Relaxed structures from a DFT study of SiMe3(OEt) adsorbed on 4H-SiC(0001), with one OH on each top Si atom

They can include metastable forms and reference structures, such as a clean host or a free molecule. Learned potentials proposed many of the starting structures, and made any amorphous part.

A slab (C53H38O13Si49), relaxed in r2SCAN+rVV10 with the first 36 atoms held:
153
Lattice="10.6518 0 0 -5.3259 9.2248 0 0 0 35" pbc="T T F"
H 0 0 5
H 5.326 0 5
H 2.663 1.538 5
H 7.989 1.538 5
H 0 3.075 5
H 5.326 3.075 5
H -2.663 4.613 5
H 2.663 4.613 5
H 0 6.15 5
H 5.326 6.15 5
H -2.663 7.688 5
H 2.663 7.688 5
C 0 0 6.098
C 5.326 0 6.098
C 2.663 1.537 6.098
C 7.989 1.537 6.098
C 0 3.075 6.098
C 5.326 3.075 6.098
C -2.663 4.612 6.098
C 2.663 4.612 6.098
C 0 6.15 6.098
C 5.326 6.15 6.098
C -2.663 7.687 6.098
C 2.663 7.687 6.098
Si 3.551 0 6.729
Si 8.877 0 6.729
Si 0.888 1.537 6.729
Si 6.213 1.537 6.729
Si -1.775 3.075 6.729
Si 3.551 3.075 6.729
Si 0.888 4.612 6.729
Si 6.213 4.612 6.729
Si -1.775 6.15 6.729
Si 3.551 6.15 6.729
Si -4.438 7.687 6.729
Si 0.888 7.687 6.729
C 3.551 0.001 8.617
C 8.877 0.001 8.617
C 0.888 1.536 8.617
C 6.214 1.536 8.617
C -1.775 3.077 8.617
C 3.551 3.076 8.617
C 0.888 4.611 8.617
C 6.214 4.611 8.617
C -1.775 6.151 8.617
C 3.551 6.151 8.617
C -4.438 7.686 8.617
C 0.888 7.686 8.617
Si 2.663 1.539 9.247
Si 7.99 1.54 9.245
Si 0 3.073 9.246
Si 5.326 3.073 9.247
Si -2.663 4.614 9.246
Si 2.663 4.614 9.246
Si 0 6.148 9.246
Si 5.326 6.148 9.246
Si -2.663 7.689 9.246
Si 2.664 7.689 9.245
Si -5.325 9.223 9.247
Si 0 9.223 9.246
C 2.664 1.542 11.131
C 7.99 1.543 11.128
C 0.001 3.071 11.13
C 5.326 3.07 11.13
C -2.663 4.617 11.129
C 2.664 4.617 11.129
C 0 6.146 11.129
C 5.326 6.145 11.13
C -2.663 7.692 11.129
C 2.664 7.692 11.128
C 0.001 9.221 11.129
C 5.327 9.22 11.13
Si 1.776 0.006 11.767
Si 7.103 0.007 11.762
Si 4.439 1.531 11.766
Si 9.765 1.531 11.765
Si 1.776 3.081 11.765
Si 7.102 3.082 11.764
Si -0.887 4.606 11.764
Si 4.439 4.606 11.765
Si -3.55 6.156 11.764
Si 1.777 6.157 11.762
Si -0.888 7.682 11.763
Si 4.439 7.681 11.765
C 7.109 0.018 13.65
C 1.781 0.017 13.66
C 4.445 1.519 13.66
C 9.771 1.522 13.657
C 1.781 3.092 13.656
C 7.107 3.093 13.655
C -0.882 4.597 13.656
C 4.444 4.595 13.658
C -3.546 6.167 13.655
C 1.782 6.167 13.652
C -0.884 7.671 13.653
C 4.444 7.671 13.658
Si 2.676 1.556 14.268
Si 8.001 1.557 14.263
Si 0.013 3.057 14.266
Si 5.339 3.055 14.266
Si -2.651 4.633 14.265
Si 2.675 4.632 14.263
Si 0.014 6.134 14.256
Si 5.339 6.131 14.266
Si -2.651 7.705 14.268
Si 2.675 7.709 14.264
Si -5.314 9.206 14.268
Si 0.013 9.202 14.265
O 2.77 1.638 15.917
O 8.098 1.646 15.913
O 0.117 2.986 15.916
O 5.447 2.982 15.916
O -2.555 4.708 15.914
O 2.767 4.71 15.914
O 0.131 6.081 15.903
O 5.441 6.054 15.916
O -2.545 7.761 15.914
O 2.774 7.784 15.914
O -5.218 9.132 15.917
O 0.156 9.132 15.903
H 1.97 2.012 16.319
H 7.304 2.044 16.305
H -0.686 2.631 16.329
H 4.652 2.612 16.331
H 1.961 5.077 16.31
H 7.299 5.086 16.317
H 4.643 5.687 16.328
H -0.683 5.79 16.342
H -3.329 8.141 16.339
H 1.961 8.127 16.321
H 4.635 8.76 16.323
H -0.526 8.649 16.395
H 6.658 0.466 18.073
H 4.229 1.148 18.056
H 0.007 4.819 18.152
H 2.654 6.372 18.208
O 0.122 8.124 18.633
H -1.431 5.71 18.672
C 5.972 0.204 18.885
C 4.838 1.203 18.961
C -0.438 5.371 18.981
H 5.227 2.219 19.06
C 2.424 6.498 19.269
Si 0.603 6.817 19.533
H 3.032 7.328 19.639
H 6.549 0.217 19.819
H 4.194 0.991 19.817
H -0.575 4.666 19.805
H 2.748 5.596 19.794
C 0.285 7.16 21.344
H -0.777 7.34 21.526
H 0.839 8.026 21.711
H 0.584 6.303 21.954

A slab (C53H38O13Si49), relaxed in r2SCAN+rVV10 with the first 36 atoms held:
153
Lattice="10.6518 0 0 -5.3259 9.2248 0 0 0 35" pbc="T T F"
H 0 0 5
H 5.326 0 5
H 2.663 1.538 5
H 7.989 1.538 5
H 0 3.075 5
H 5.326 3.075 5
H -2.663 4.613 5
H 2.663 4.613 5
H 0 6.15 5
H 5.326 6.15 5
H -2.663 7.688 5
H 2.663 7.688 5
C 0 0 6.098
C 5.326 0 6.098
C 2.663 1.537 6.098
C 7.989 1.537 6.098
C 0 3.075 6.098
C 5.326 3.075 6.098
C -2.663 4.612 6.098
C 2.663 4.612 6.098
C 0 6.15 6.098
C 5.326 6.15 6.098
C -2.663 7.687 6.098
C 2.663 7.687 6.098
Si 3.551 0 6.729
Si 8.877 0 6.729
Si 0.888 1.537 6.729
Si 6.213 1.537 6.729
Si -1.775 3.075 6.729
Si 3.551 3.075 6.729
Si 0.888 4.612 6.729
Si 6.213 4.612 6.729
Si -1.775 6.15 6.729
Si 3.551 6.15 6.729
Si -4.438 7.687 6.729
Si 0.888 7.687 6.729
C 3.551 0.001 8.617
C 8.876 0.002 8.617
C 0.888 1.536 8.617
C 6.213 1.536 8.617
C -1.776 3.076 8.617
C 3.551 3.076 8.617
C 0.888 4.611 8.616
C 6.213 4.611 8.617
C -1.776 6.15 8.617
C 3.551 6.152 8.616
C -4.439 7.686 8.616
C 0.888 7.686 8.617
Si 2.663 1.539 9.245
Si 7.988 1.54 9.247
Si 0 3.073 9.246
Si 5.327 3.073 9.248
Si -2.664 4.613 9.248
Si 2.663 4.614 9.245
Si 0 6.147 9.245
Si 5.326 6.149 9.245
Si -2.664 7.689 9.245
Si 2.663 7.689 9.246
Si -5.326 9.223 9.246
Si 0 9.223 9.246
C 2.663 1.542 11.128
C 7.988 1.543 11.131
C 0 3.07 11.129
C 5.327 3.071 11.132
C -2.664 4.615 11.133
C 2.663 4.617 11.127
C 0 6.144 11.128
C 5.326 6.147 11.128
C -2.664 7.692 11.127
C 2.663 7.692 11.129
C 0 9.22 11.129
C 5.325 9.221 11.129
Si 1.775 0.007 11.762
Si 7.103 0.007 11.765
Si 4.438 1.531 11.764
Si 9.763 1.532 11.766
Si 1.776 3.082 11.761
Si 7.101 3.079 11.773
Si -0.888 4.605 11.764
Si 4.438 4.608 11.762
Si -3.551 6.156 11.763
Si 1.775 6.156 11.762
Si -0.889 7.679 11.76
Si 4.438 7.682 11.764
C 4.442 4.599 13.649
C -0.885 7.667 13.649
C 1.78 0.017 13.654
C 7.107 0.016 13.657
C 4.443 1.52 13.656
C 9.767 1.522 13.656
C 1.783 3.092 13.65
C 7.106 3.088 13.673
C -0.882 4.594 13.657
C -3.546 6.167 13.655
C 1.779 6.166 13.654
C 4.443 7.672 13.656
Si 2.675 1.557 14.263
Si 8 1.551 14.288
Si 0.015 3.052 14.26
Si 5.332 3.06 14.271
Si -2.651 4.632 14.266
Si 2.675 4.632 14.26
Si 0.011 6.13 14.263
Si 5.337 6.131 14.262
Si -2.651 7.707 14.261
Si 2.674 7.705 14.265
Si -5.314 9.207 14.264
Si 0.011 9.202 14.251
O 2.763 1.638 15.914
O 8.178 1.577 15.923
O 0.129 2.966 15.908
O 5.391 3.015 15.914
O -2.545 4.736 15.914
O 2.774 4.706 15.911
O 0.109 6.056 15.914
O 5.439 6.058 15.912
O -2.546 7.79 15.912
O 2.774 7.768 15.915
O -5.2 9.128 15.914
O 0.113 9.099 15.897
H 1.957 2.016 16.304
H -0.642 2.541 16.317
H 4.563 2.703 16.31
H 1.975 5.077 16.318
H 7.305 5.108 16.314
H -0.692 5.682 16.316
H 4.637 5.697 16.321
H 1.977 8.14 16.323
H -3.344 8.169 16.315
H -0.679 8.697 16.29
H 4.641 8.79 16.327
H 7.42 1.651 16.531
H 4.78 1.165 17.85
H -1.65 3.623 17.836
H 6.058 4.518 18.147
H 0.644 8.232 18.345
O 6.699 1.572 18.451
C 5.4 1.046 18.74
H -1.069 2.185 18.7
C -1.629 3.119 18.803
C 0.167 8.814 19.136
C 6.22 4.311 19.208
H -0.831 8.403 19.307
Si 7.297 2.799 19.404
H 4.925 1.622 19.546
H -1.085 3.758 19.502
H 5.238 4.181 19.67
H 6.68 5.193 19.662
H 0.753 8.696 20.049
C 7.313 2.247 21.19
H 7.968 1.384 21.327
H 6.318 1.974 21.55
H 7.681 3.049 21.834

The free adsorbate (C5H14OSi), relaxed in r2SCAN+rVV10:
21
C5H14OSi
Si -0.391 0.751 0.003
C 0.044 2.468 -0.556
H -0.478 3.223 0.036
H 1.116 2.647 -0.46
H -0.227 2.618 -1.603
C 0.1 0.481 1.787
H 1.161 0.689 1.941
H -0.089 -0.547 2.106
H -0.469 1.135 2.453
C -2.22 0.425 -0.184
H -2.54 0.569 -1.218
H -2.484 -0.595 0.106
H -2.805 1.101 0.444
C 1.841 -2.146 -0.369
C 0.48 -1.668 -0.827
O 0.472 -0.255 -0.983
H 2.608 -1.829 -1.077
H 2.086 -1.729 0.61
H 1.863 -3.235 -0.297
H 0.226 -2.113 -1.795
H -0.292 -1.989 -0.115
